Relaxed structures: Aea2 Si2CN4(100) on Fm-3m CaO(100)

1 cell of Si2CN4(100) on 3 of CaO(100), with [001] along [001]; the film is strained by +3.2% and −0.9% in the plane and −1.7% along its normal. The learned potential PET-MAD placed the film on the substrate, for up to three pairs of terminations. DFT then relaxed up to 6 Å on each side of the interface, with the rest of the substrate held and the rest of the film rigid, and the same atoms of each slab alone.

The interface (7 C, 24 Ca, 28 N, 24 O and 14 Si atoms), relaxed in r2SCAN+rVV10:
97
Lattice="3.3892 3.3892 0 -6.7783 3.3892 0 0 0 50.4" pbc="T T F"
Ca -1.694 1.692 7.058
O -3.39 3.386 7.089
O -0.001 3.386 7.089
Ca -5.083 5.081 7.058
Ca -1.694 5.081 7.058
O -3.39 6.775 7.089
O -1.695 1.694 9.434
O 1.694 1.694 9.434
Ca -3.389 3.388 9.424
Ca 0.001 3.388 9.424
O -1.695 5.084 9.434
Ca -3.389 6.777 9.424
O 0 0 11.815
Ca -1.695 1.695 11.815
Ca 1.695 1.695 11.815
O -3.389 3.389 11.815
O 0 3.389 11.815
Ca -1.695 5.084 11.815
Ca 0 0 14.212
O -1.695 1.695 14.212
O 1.695 1.695 14.212
Ca -3.389 3.389 14.212
Ca 0 3.389 14.212
O -1.695 5.084 14.212
O 0 0 16.608
Ca -1.695 1.695 16.608
Ca 1.695 1.695 16.608
O -3.389 3.389 16.608
O 0 3.389 16.608
Ca -1.695 5.084 16.608
Ca 0 0 19.005
O -1.695 1.695 19.005
O 1.695 1.695 19.005
Ca -3.389 3.389 19.005
Ca 0 3.389 19.005
O -1.695 5.084 19.005
Ca -1.69 1.696 21.321
O -0.037 0.049 21.422
O -3.345 3.344 21.408
O -0.005 3.393 21.395
Ca -5.079 5.088 21.408
Ca -1.707 5.095 21.414
O -5.05 5.088 23.628
O -1.717 5.101 23.666
Ca 0.023 3.422 23.828
Ca -3.466 3.461 23.853
Ca -3.31 6.73 23.929
O -1.768 1.612 24.386
Si -1.532 2.026 26.019
N -0.093 2.844 25.972
N -2.95 3.015 26.313
C -3.75 3.875 26.654
N -4.598 4.707 26.861
Si 1.085 2.676 27.11
N -1.357 0.725 27.186
N 0.342 2.428 28.651
Si -0.606 1.001 28.755
N -3.014 6.419 29.144
C -2.142 5.583 29.239
N -1.305 4.706 29.321
Si 0.048 3.729 29.739
N -1.893 1.261 29.898
N -0.211 2.958 31.263
Si -1.675 2.061 31.435
N -3.075 2.995 31.788
C -3.839 3.931 31.922
N -4.637 4.835 32.053
Si 1.069 2.736 32.414
N -1.42 0.801 32.596
N 0.278 2.492 33.932
Si -0.628 1.043 34.114
N -2.934 6.542 34.482
C -2.137 5.639 34.616
N -1.367 4.701 34.746
Si 0.024 3.752 35.095
N -1.908 1.268 35.266
N -0.211 2.958 36.619
Si -1.675 2.061 36.791
N -3.075 2.995 37.145
C -3.839 3.931 37.278
N -4.637 4.835 37.409
Si 1.069 2.736 37.771
N -1.42 0.801 37.952
N 0.274 2.49 39.29
Si -0.623 1.034 39.468
N -2.985 6.474 39.833
C -2.123 5.637 39.987
N -1.296 4.765 40.147
Si 0.046 3.752 40.464
N -1.873 1.25 40.644
N -0.11 2.872 41.975
Si -1.533 1.927 42.248
N -2.827 3.047 42.584
C -3.703 3.855 42.649
N -4.663 4.62 42.692
Si 1.411 2.742 42.751
N -1.292 0.69 43.342

The strained slab of Aea2 Si2CN4(100) alone (7 C, 28 N and 14 Si atoms), relaxed in r2SCAN+rVV10:
49
Lattice="3.3892 3.3892 0 -6.7783 3.3892 0 0 0 30.72" pbc="T T F"
N -0.306 3.069 6.619
Si -1.658 2.393 7.183
N -3.155 3.115 7.205
C -3.94 4.053 7.286
N -4.751 4.928 7.374
Si 0.924 2.84 7.719
N -1.53 0.884 7.988
N 0.252 2.499 9.322
Si -0.643 1.036 9.494
N -3.025 6.465 9.807
C -2.16 5.628 9.963
N -1.33 4.756 10.112
Si 0.024 3.755 10.486
N -1.905 1.264 10.667
N -0.217 2.967 12.012
Si -1.681 2.07 12.184
N -3.081 3.005 12.538
C -3.845 3.94 12.671
N -4.643 4.844 12.802
Si 1.063 2.745 13.164
N -1.426 0.81 13.345
N 0.272 2.502 14.681
Si -0.634 1.052 14.863
N -2.94 6.551 15.231
C -2.143 5.648 15.365
N -1.373 4.71 15.495
Si 0.018 3.761 15.844
N -1.914 1.277 16.015
N -0.217 2.967 17.369
Si -1.681 2.07 17.54
N -3.081 3.005 17.894
C -3.845 3.94 18.028
N -4.643 4.844 18.158
Si 1.063 2.745 18.52
N -1.426 0.81 18.701
N 0.268 2.5 20.039
Si -0.629 1.043 20.218
N -2.991 6.484 20.582
C -2.128 5.647 20.736
N -1.302 4.775 20.896
Si 0.04 3.761 21.213
N -1.879 1.259 21.393
N -0.116 2.882 22.724
Si -1.539 1.936 22.997
N -2.833 3.056 23.333
C -3.709 3.864 23.398
N -4.669 4.629 23.441
Si 1.405 2.752 23.5
N -1.298 0.7 24.091
